Relaxed structures: I4/mmm In(001) on I4/m Ta4N5(100)

8 cells of In(001) on 3 of Ta4N5(100), with [100] along [010]; the film is strained by +3.5% and −3.3% in the plane and +0.3% along its normal. The learned potential PET-MAD placed the film on the substrate, for up to three pairs of terminations. DFT then relaxed up to 6 Å on each side of the interface, with the rest of the substrate held and the rest of the film rigid, and the same atoms of each slab alone.

The interface (In40N60Ta48), relaxed in r2SCAN+rVV10:
148
Lattice="0 6.8486 0 -12.7881 0 0 0 0 38.4" pbc="T T F"
N -12.782 0.272 6.878
N -8.519 0.272 6.878
N -4.257 0.272 6.878
N -10.655 2.212 7.524
N -6.392 2.212 7.524
N -2.129 2.212 7.524
Ta -8.525 2.065 7.657
Ta -4.262 2.065 7.657
Ta 0.001 2.065 7.657
N -12.784 4.149 7.918
N -8.521 4.149 7.918
N -4.258 4.149 7.918
Ta -10.653 4.1 8.419
Ta -6.39 4.1 8.419
Ta -2.127 4.1 8.419
Ta -12.782 6.138 8.439
Ta -8.519 6.138 8.439
Ta -4.257 6.138 8.439
N -10.652 6.189 8.907
N -6.389 6.189 8.907
N -2.127 6.189 8.907
N -12.785 1.3 9.522
N -8.523 1.3 9.522
N -4.26 1.3 9.522
Ta -10.654 1.425 9.564
Ta -6.391 1.425 9.564
Ta -2.128 1.425 9.564
N -10.656 3.447 10.233
N -6.394 3.447 10.233
N -2.131 3.447 10.233
N -8.525 5.559 10.876
N -4.262 5.559 10.876
N 0.001 5.559 10.876
Ta -10.655 5.435 11
Ta -6.392 5.435 11
Ta -2.13 5.435 11
N -10.657 0.615 11.673
N -6.395 0.615 11.673
N -2.132 0.615 11.673
Ta -8.525 0.71 11.693
Ta -4.263 0.71 11.693
Ta 0 0.71 11.693
Ta -10.657 2.701 12.183
Ta -6.394 2.701 12.183
Ta -2.131 2.701 12.183
N -8.525 2.799 12.351
N -4.263 2.799 12.351
N 0 2.799 12.351
Ta -8.525 4.908 12.943
Ta -4.263 4.908 12.943
Ta 0 4.908 12.943
N -10.657 4.74 13.041
N -6.394 4.74 13.041
N -2.131 4.74 13.041
N -8.525 0 13.666
N -4.263 0 13.666
N 0 0 13.666
N -10.657 2.109 14.292
N -6.394 2.109 14.292
N -2.131 2.109 14.292
Ta -8.525 1.941 14.389
Ta -4.263 1.941 14.389
Ta 0 1.941 14.389
N -8.523 4.043 15.012
N -4.258 4.039 15.014
N -0.001 4.039 15.017
Ta -6.388 4.149 15.147
Ta -10.659 4.144 15.159
Ta -2.127 4.146 15.164
Ta -12.775 6.118 15.609
Ta -8.523 6.123 15.612
Ta -4.266 6.117 15.611
N -10.647 6.242 15.728
N -6.399 6.242 15.714
N -2.128 6.235 15.736
N -12.786 1.281 16.44
N -8.521 1.282 16.445
N -4.255 1.276 16.446
Ta -2.126 1.446 16.403
Ta -10.652 1.455 16.399
Ta -6.39 1.454 16.388
N -10.649 3.424 17.106
N -6.391 3.422 17.088
N -2.119 3.439 17.102
Ta -10.671 5.369 17.795
Ta -6.368 5.376 17.784
Ta -2.121 5.4 17.828
N -8.519 5.564 17.772
N -4.245 5.551 17.752
N -0.005 5.563 17.771
N -6.392 0.631 18.43
N -10.636 0.626 18.46
N -2.128 0.63 18.479
Ta -12.766 0.816 18.53
Ta -8.518 0.821 18.544
Ta -4.266 0.809 18.537
Ta -10.67 2.731 19.038
Ta -6.366 2.743 19.024
Ta -2.118 2.738 19.022
N -8.514 2.741 19.209
N -4.236 2.738 19.169
N -0.002 2.747 19.224
Ta -12.711 4.716 19.718
Ta -8.526 4.704 19.686
Ta -4.321 4.706 19.68
N -10.62 4.733 19.838
N -2.114 4.714 19.832
N -6.418 4.75 19.81
In -4.859 0.069 21.505
In -7.909 0.233 21.484
In -12.635 0.279 21.487
In -2.404 1.7 22.102
In -5.74 2.937 22.115
In -10.27 1.81 22.222
In -2.616 4.809 22.228
In -12.015 4.329 22.624
In -8.884 4.433 22.684
In -0.943 6.444 24.414
In -10.505 6.548 24.408
In -7.181 6.562 24.4
In -4.074 6.55 24.485
In -0.774 2.841 24.587
In -3.996 3.069 24.565
In -7.336 2.951 24.67
In -12.015 1.331 26.828
In -8.818 1.331 26.828
In -5.621 1.331 26.828
In -2.424 1.331 26.828
In -12.015 4.756 26.828
In -8.818 4.756 26.828
In -5.621 4.756 26.828
In -2.424 4.756 26.828
In -10.415 3.038 29.192
In -7.218 3.038 29.192
In -4.021 3.038 29.192
In -0.824 3.038 29.192
In -10.415 6.462 29.192
In -7.218 6.462 29.192
In -4.021 6.462 29.192
In -0.824 6.462 29.192
In -12.014 1.33 31.557
In -8.817 1.33 31.557
In -5.62 1.33 31.557
In -2.423 1.33 31.557
In -12.014 4.754 31.557
In -8.817 4.754 31.557
In -5.62 4.754 31.557
In -2.423 4.754 31.557

The strained slab of I4/mmm In(001) alone (In40), relaxed in r2SCAN+rVV10:
40
Lattice="0 6.8486 0 -12.7881 0 0 0 0 23.04" pbc="T T F"
In -11.785 1.133 6.767
In -8.588 1.133 6.767
In -5.391 1.133 6.767
In -2.193 1.133 6.767
In -11.785 4.558 6.767
In -8.588 4.558 6.767
In -5.391 4.558 6.767
In -2.193 4.558 6.767
In -10.186 2.845 9.104
In -6.989 2.845 9.104
In -3.792 2.845 9.104
In -0.595 2.845 9.104
In -10.186 6.269 9.104
In -6.989 6.269 9.104
In -3.792 6.269 9.104
In -0.595 6.269 9.104
In -11.784 1.137 11.505
In -8.587 1.137 11.505
In -5.39 1.137 11.505
In -2.193 1.137 11.505
In -11.784 4.561 11.505
In -8.587 4.561 11.505
In -5.39 4.561 11.505
In -2.193 4.561 11.505
In -10.184 2.843 13.87
In -6.987 2.843 13.87
In -3.79 2.843 13.87
In -0.593 2.843 13.87
In -10.184 6.268 13.87
In -6.987 6.268 13.87
In -3.79 6.268 13.87
In -0.593 6.268 13.87
In -11.783 1.135 16.235
In -8.585 1.135 16.235
In -5.388 1.135 16.235
In -2.192 1.135 16.235
In -11.783 4.559 16.235
In -8.585 4.559 16.235
In -5.388 4.559 16.235
In -2.192 4.559 16.235

The interface (In40N60Ta48), relaxed in r2SCAN+rVV10:
148
Lattice="0 6.8486 0 -12.7881 0 0 0 0 38.4" pbc="T T F"
N -10.653 2.143 7.021
N -6.39 2.143 7.021
N -2.127 2.143 7.021
Ta -12.784 2.145 7.295
Ta -8.521 2.145 7.295
Ta -4.259 2.145 7.295
N -12.782 4.151 7.581
N -8.52 4.151 7.581
N -4.257 4.151 7.581
Ta -10.652 4.069 7.988
Ta -6.389 4.069 7.988
Ta -2.126 4.069 7.988
N -10.653 6.166 8.347
N -6.391 6.166 8.347
N -2.128 6.166 8.347
Ta -12.785 6.02 8.505
Ta -8.522 6.02 8.505
Ta -4.26 6.02 8.505
Ta -10.652 1.361 9.074
Ta -6.389 1.361 9.074
Ta -2.126 1.361 9.074
N -12.782 1.39 9.163
N -8.519 1.39 9.163
N -4.256 1.39 9.163
N -10.654 3.371 9.815
N -6.391 3.371 9.815
N -2.128 3.371 9.815
Ta -10.655 5.379 10.532
Ta -6.392 5.379 10.532
Ta -2.129 5.379 10.532
N -12.785 5.502 10.477
N -8.522 5.502 10.477
N -4.26 5.502 10.477
N -10.657 0.605 11.174
N -6.394 0.605 11.174
N -2.132 0.605 11.174
Ta -8.525 0.723 11.281
Ta -4.263 0.723 11.281
Ta 0 0.723 11.281
Ta -10.653 2.692 11.754
Ta -6.391 2.692 11.754
Ta -2.128 2.692 11.754
N -12.786 2.789 11.942
N -8.524 2.789 11.942
N -4.261 2.789 11.942
Ta -8.525 4.908 12.522
Ta -4.263 4.908 12.522
Ta 0 4.908 12.522
N -10.657 4.74 12.619
N -6.394 4.74 12.619
N -2.131 4.74 12.619
N -8.525 0 13.245
N -4.263 0 13.245
N 0 0 13.245
N -10.657 2.109 13.87
N -6.394 2.109 13.87
N -2.131 2.109 13.87
Ta -8.525 1.941 13.968
Ta -4.263 1.941 13.968
Ta 0 1.941 13.968
N -8.525 4.05 14.56
N -4.263 4.05 14.56
N 0 4.05 14.56
Ta -10.653 4.16 14.737
Ta -6.395 4.164 14.736
Ta -2.132 4.157 14.736
Ta -8.519 6.127 15.194
Ta -4.264 6.124 15.197
Ta -0.006 6.125 15.191
N -10.66 6.223 15.292
N -6.393 6.237 15.307
N -2.129 6.226 15.29
Ta -10.658 1.409 15.924
Ta -2.123 1.421 15.928
N -12.786 1.281 16.042
Ta -6.399 1.447 15.953
N -8.524 1.287 16.053
N -4.264 1.287 16.05
N -10.656 3.409 16.659
N -6.397 3.416 16.678
N -2.128 3.405 16.662
Ta -10.642 5.41 17.395
Ta -6.398 5.386 17.395
Ta -2.14 5.396 17.385
N -12.787 5.531 17.352
N -8.509 5.543 17.359
N -4.277 5.537 17.359
N -10.664 0.646 18.001
N -2.119 0.64 17.989
N -6.394 0.668 18.009
Ta -4.252 0.765 18.238
Ta -0.001 0.727 18.285
Ta -8.532 0.76 18.266
Ta -2.144 2.748 18.544
Ta -10.646 2.755 18.525
Ta -6.388 2.79 18.608
N -12.785 2.712 18.815
N -8.524 2.745 18.8
N -4.266 2.751 18.777
Ta -8.621 4.754 19.342
Ta -4.168 4.765 19.335
N -10.689 4.67 19.444
N -2.102 4.676 19.436
Ta -12.785 4.765 19.357
N -6.391 4.752 19.433
N -12.783 6.68 19.934
N -8.493 6.711 19.972
N -4.29 6.714 19.955
In -6.399 6.529 21.129
In -2.935 0.95 21.454
In -9.746 0.778 21.71
In -6.282 2.676 21.767
In -12.766 0.806 21.953
In -9.303 3.829 22.156
In -3.486 3.908 22.219
In -0.081 3.876 22.21
In -5.714 5.324 23.825
In -4.629 1.393 24.031
In -2.137 6.048 24.015
In -8.622 6.12 24.14
In -11.664 5.961 24.245
In -7.752 2.41 24.404
In -11.043 2.639 24.42
In -1.673 2.648 24.454
In -12.623 0.882 26.701
In -9.426 0.882 26.701
In -6.229 0.882 26.701
In -3.032 0.882 26.701
In -12.623 4.306 26.701
In -9.426 4.306 26.701
In -6.229 4.306 26.701
In -3.032 4.306 26.701
In -11.023 2.589 29.065
In -7.826 2.589 29.065
In -4.629 2.589 29.065
In -1.432 2.589 29.065
In -11.023 6.013 29.065
In -7.826 6.013 29.065
In -4.629 6.013 29.065
In -1.432 6.013 29.065
In -12.622 0.881 31.43
In -9.425 0.881 31.43
In -6.228 0.881 31.43
In -3.031 0.881 31.43
In -12.622 4.305 31.43
In -9.425 4.305 31.43
In -6.228 4.305 31.43
In -3.031 4.305 31.43
